Relaxed point defects in CuSbS2 (Pnma)

Each is one defect in a periodic cell, named by the atoms that it adds and removes. Nearby atoms may have rearranged, and its site needn't be the most stable one. Unless it was free, the lattice is the bulk crystal's, which may come from another functional.

One S vacancy (Cu16S31Sb16), relaxed in r2SCAN:
63
Lattice="-8.6045 -7.6255 0 8.6045 -7.6255 0 0 7.6255 10.8735" pbc="T T T"
S -2.833 -10.442 0.573
S 5.772 -6.715 0.573
S -2.932 -6.597 0.682
S -2.932 -2.935 0.682
Cu -1.81 -12.391 1.007
Cu -1.826 -8.496 1.13
Cu -1.826 -1.036 1.13
Cu -1.743 -4.766 1.171
S 0.217 -12.391 1.927
Sb 3.7 -6.715 1.91
Sb 3.7 -2.817 1.91
Sb 3.557 -10.536 1.986
S 0.212 -8.537 2.025
Sb -5.047 -6.622 1.986
S 0.212 -0.995 2.025
S 0.26 -4.766 2.092
S 4.506 -4.766 3.404
Sb -0.498 -10.505 3.533
S 4.492 -8.627 3.456
S -4.113 -8.531 3.456
Sb -0.498 0.973 3.533
Sb -0.599 -6.68 3.594
Sb -0.599 -2.852 3.594
Cu -5.805 -4.766 3.695
Cu 2.553 -4.766 4.445
Cu 2.517 -8.579 4.494
Cu 2.517 -0.953 4.494
S -6.957 -3.005 4.764
S 1.647 1.098 4.764
S 1.472 -6.674 4.974
S 1.472 -2.858 4.974
S -1.418 -8.618 5.932
S 7.148 -4.766 5.909
S -1.418 -0.914 5.932
S -1.448 -4.766 5.965
Cu -2.48 -6.704 6.475
Cu 6.061 -2.873 6.475
Cu -2.48 -2.828 6.475
Cu -2.544 0.966 6.475
Sb 0.618 -8.584 7.34
Sb 0.63 -4.766 7.302
Sb 0.618 -0.948 7.34
Sb 0.602 2.86 7.272
S -4.446 -2.859 7.488
S 4.111 -2.877 7.515
S -4.493 0.971 7.515
S 4.158 0.953 7.488
S -0.215 -6.695 8.829
S -0.215 -2.837 8.829
S -0.24 0.985 8.817
S -0.24 4.734 8.817
Sb -3.676 -4.766 9.036
Sb 4.888 -0.963 9.044
Sb -3.716 -0.944 9.044
Sb -3.706 2.86 9.096
Cu 1.737 0.994 9.812
Cu 1.737 4.725 9.812
Cu 1.74 -6.679 9.887
Cu 1.74 -2.852 9.887
S -5.812 -0.992 10.31
S 2.793 -0.914 10.31
S 2.792 -4.766 10.382
S 2.85 2.86 10.366
